Relaxed structures: I41md NbAs(103) on Pnma NdBO3(100)

3 cells of NbAs(103) on 2 of NdBO3(100), with [33-1] along [011]; the film is strained by +3.3% and −2.7% in the plane and +0.5% along its normal. The learned potential PET-MAD placed the film on the substrate, for up to three pairs of terminations. DFT then relaxed up to 6 Å on each side of the interface, with the rest of the substrate held and the rest of the film rigid, and the same atoms of each slab alone.

The interface (30 As, 28 B, 30 Nb, 28 Nd and 84 O atoms), relaxed in r2SCAN+rVV10:
200
Lattice="5.0397 8.0757 0 -5.0397 8.0757 0 0 0 46.08" pbc="T T F"
O -3.775 8.715 6.837
O 1.264 8.715 6.837
B -3.781 10.072 6.799
B 1.259 10.072 6.799
O 0.088 2.725 6.915
O -2.611 10.802 6.928
O 0.088 10.801 6.915
O 2.429 10.802 6.928
Nd -1.264 8.936 7.671
Nd 3.776 8.936 7.671
Nd 1.258 4.638 7.816
Nd 1.258 12.713 7.816
O -2.444 6.688 8.611
O -0.075 6.689 8.613
O 2.596 6.688 8.611
O -0.075 14.764 8.613
O -1.259 4.637 8.666
B -1.259 6.014 8.678
O -1.259 12.713 8.666
B -1.259 14.09 8.678
O 0.075 1.45 9.71
B 1.26 2.129 9.685
O -2.596 9.524 9.717
O 0.075 9.526 9.71
O 2.444 9.524 9.717
B 1.26 10.204 9.685
O 1.261 3.502 9.828
O 1.261 11.578 9.828
Nd -3.78 7.421 10.574
Nd 1.26 7.421 10.574
Nd -1.26 3.367 10.744
Nd -1.26 11.443 10.744
O -1.258 7.54 11.521
O 3.781 7.54 11.521
O -2.439 5.483 11.615
O -0.082 5.48 11.615
O 2.601 5.483 11.615
B -1.26 6.183 11.629
B 3.78 6.183 11.629
O -0.082 13.556 11.615
O 0.076 2.615 12.697
B -3.78 9.994 12.672
B 1.26 9.994 12.672
O -2.596 10.69 12.697
O 0.076 10.69 12.697
O 2.443 10.69 12.697
O -3.78 8.63 12.769
O 1.26 8.63 12.769
Nd 1.26 4.724 13.571
Nd 1.26 12.8 13.571
Nd -1.26 8.762 13.661
Nd 3.78 8.762 13.661
O -1.26 4.592 14.463
O -2.443 6.653 14.535
O -0.076 6.653 14.535
O 2.596 6.653 14.535
O -1.26 12.668 14.463
O -0.076 14.728 14.535
B -1.26 5.956 14.56
B -1.26 14.031 14.56
O 0.076 1.423 15.544
B 1.26 2.12 15.52
O -2.596 9.499 15.544
O 0.076 9.499 15.544
O 2.444 9.499 15.544
B 1.26 10.196 15.52
O 1.26 3.484 15.616
O 1.26 11.559 15.616
Nd -3.78 7.39 16.419
Nd 1.26 7.39 16.419
Nd -1.26 3.352 16.508
Nd -1.26 11.427 16.508
O -1.26 7.522 17.311
O 3.78 7.522 17.311
O -2.443 5.461 17.383
O -0.076 5.461 17.383
O 2.596 5.461 17.383
B -1.26 6.158 17.407
B 3.78 6.158 17.407
O -0.076 13.537 17.383
O 0.076 2.615 18.392
B -3.78 9.994 18.367
B 1.26 9.994 18.367
O -2.596 10.69 18.392
O 0.076 10.69 18.392
O 2.443 10.69 18.392
O -3.78 8.63 18.464
O 1.26 8.63 18.464
Nd 1.26 4.724 19.267
Nd 1.26 12.8 19.267
Nd -1.26 8.762 19.356
Nd 3.78 8.762 19.356
O -1.26 4.592 20.158
O -2.443 6.653 20.23
O -0.076 6.653 20.23
O 2.596 6.653 20.23
O -1.26 12.668 20.158
O -0.076 14.728 20.23
B -1.26 5.956 20.255
B -1.26 14.031 20.255
O 0.087 1.417 21.238
B 1.265 2.119 21.231
O 0.073 9.494 21.248
B 1.251 10.192 21.224
O 1.253 3.483 21.322
O -2.585 9.514 21.271
O 2.442 9.499 21.252
O 1.253 11.553 21.314
Nd -3.776 7.386 22.125
Nd 1.259 7.374 22.094
Nd -1.257 3.346 22.216
Nd -1.293 11.479 22.239
O -2.435 5.419 23.021
O -1.278 7.474 23.003
O -0.046 13.569 23.043
O -0.041 5.459 23.069
O 2.599 5.487 23.078
B -1.252 6.108 23.095
B 3.796 6.164 23.141
O 3.797 7.532 23.084
O 0.008 2.559 24.126
O 1.222 8.6 24.132
B -3.826 9.995 24.135
B 1.208 9.961 24.061
O 0.031 10.645 24.071
O 2.382 10.672 24.109
O -3.729 8.631 24.185
O -2.678 10.756 24.176
Nd -1.301 8.795 24.931
Nd 1.241 4.773 25.035
Nd 3.619 8.801 25.048
Nd 1.309 12.733 24.974
O -1.065 12.758 25.419
O -1.23 4.761 25.465
B -1.345 6.017 25.916
O -2.584 6.644 25.988
O 2.693 6.628 25.974
B -1.183 13.93 26.038
O -0.216 6.839 26.066
O -0.124 14.641 26.624
As 1.667 9.146 27.526
As 0 1.153 27.611
As -1.775 9.084 27.781
Nb -3.506 7.133 27.995
As -0.042 4.539 28.225
Nb -0.005 7.195 28.207
Nb 3.385 7.214 28.169
As 1.626 12.527 28.181
As -1.736 12.579 28.304
Nb -0.047 10.678 28.916
Nb 3.326 10.704 28.911
Nb 1.631 2.671 28.961
As -1.749 6.811 30.112
As 1.652 6.825 30.169
As -0.012 14.877 30.187
Nb -0.035 4.902 30.806
As 1.638 10.283 30.847
Nb 1.643 12.933 30.786
Nb -1.721 12.977 30.835
As -0.044 2.234 30.876
As -1.711 10.307 30.877
Nb -3.394 8.364 31.463
Nb -0.046 8.359 31.46
Nb 3.329 8.362 31.464
As -1.717 4.481 32.803
As 1.643 4.481 32.803
As -0.037 12.557 32.803
Nb -0.037 2.549 33.434
As -1.72 7.966 33.43
As 1.64 7.966 33.43
Nb -1.717 10.624 33.434
Nb 1.643 10.624 33.434
As -0.04 16.042 33.43
Nb -3.399 6.036 34.077
Nb -0.039 6.036 34.077
Nb 3.321 6.036 34.077
As -3.398 10.221 35.413
As -0.039 10.221 35.413
As 3.321 10.221 35.413
As -1.722 5.557 35.982
As 1.638 5.557 35.982
As -0.042 13.633 35.982
Nb -0.039 0.197 36.062
Nb -1.719 8.272 36.062
Nb 1.641 8.272 36.062
Nb -0.04 3.616 36.837
Nb -1.72 11.692 36.837
Nb 1.64 11.692 36.837
As -3.397 7.729 38.062
As -0.037 7.729 38.062
As 3.323 7.729 38.062
Nb -1.719 5.869 38.439
Nb 1.64 5.869 38.439
Nb -0.039 13.944 38.439
Nb -0.039 1.466 38.699
Nb -1.719 9.542 38.699
Nb 1.641 9.542 38.699
As -1.719 3.418 39.007
As 1.641 3.418 39.007
As -0.039 11.494 39.007

The strained slab of I41md NbAs(103) alone (30 As and 30 Nb atoms), relaxed in r2SCAN+rVV10:
60
Lattice="5.0397 8.0757 0 -5.0397 8.0757 0 0 0 25.6" pbc="T T F"
As -0.084 0.887 7.117
As -1.764 8.963 7.117
As 1.596 8.962 7.118
As -0.084 4.552 7.641
As -1.764 12.628 7.641
As 1.596 12.628 7.641
Nb -3.444 7.195 7.913
Nb -0.084 7.195 7.913
Nb 3.276 7.195 7.913
Nb 1.596 2.6 8.304
Nb -0.084 10.676 8.304
Nb 3.276 10.676 8.304
As -1.764 6.699 9.783
As 1.596 6.699 9.783
As -0.084 14.774 9.783
As -0.084 2.134 10.272
Nb -0.084 4.762 10.28
As -1.764 10.209 10.272
As 1.596 10.209 10.272
Nb -1.764 12.837 10.28
Nb 1.596 12.838 10.28
Nb -3.444 8.282 10.96
Nb -0.084 8.282 10.96
Nb 3.275 8.282 10.96
As -1.763 4.363 12.273
As 1.597 4.363 12.273
As -0.083 12.439 12.273
Nb -0.083 2.431 12.904
As -1.765 7.848 12.9
As 1.594 7.848 12.9
Nb -1.763 10.507 12.904
Nb 1.597 10.507 12.904
As -0.086 15.924 12.9
Nb -3.445 5.918 13.547
Nb -0.085 5.918 13.547
Nb 3.275 5.918 13.547
As -3.444 10.103 14.883
As -0.084 10.103 14.883
As 3.275 10.103 14.883
As -1.767 5.439 15.452
As 1.593 5.439 15.452
Nb -1.764 8.154 15.531
Nb 1.595 8.154 15.531
Nb 4.955 8.154 15.531
As -0.087 13.515 15.452
Nb -0.086 3.498 16.307
Nb -1.766 11.574 16.307
Nb 1.594 11.574 16.307
As -3.443 7.611 17.532
As -0.083 7.611 17.532
As 3.277 7.611 17.532
Nb -1.765 5.75 17.909
Nb 1.595 5.75 17.909
Nb -0.085 13.826 17.909
Nb -0.085 1.348 18.169
Nb -1.764 9.424 18.169
Nb 1.595 9.424 18.169
As -1.765 3.3 18.477
As 1.595 3.3 18.477
As -0.085 11.376 18.477
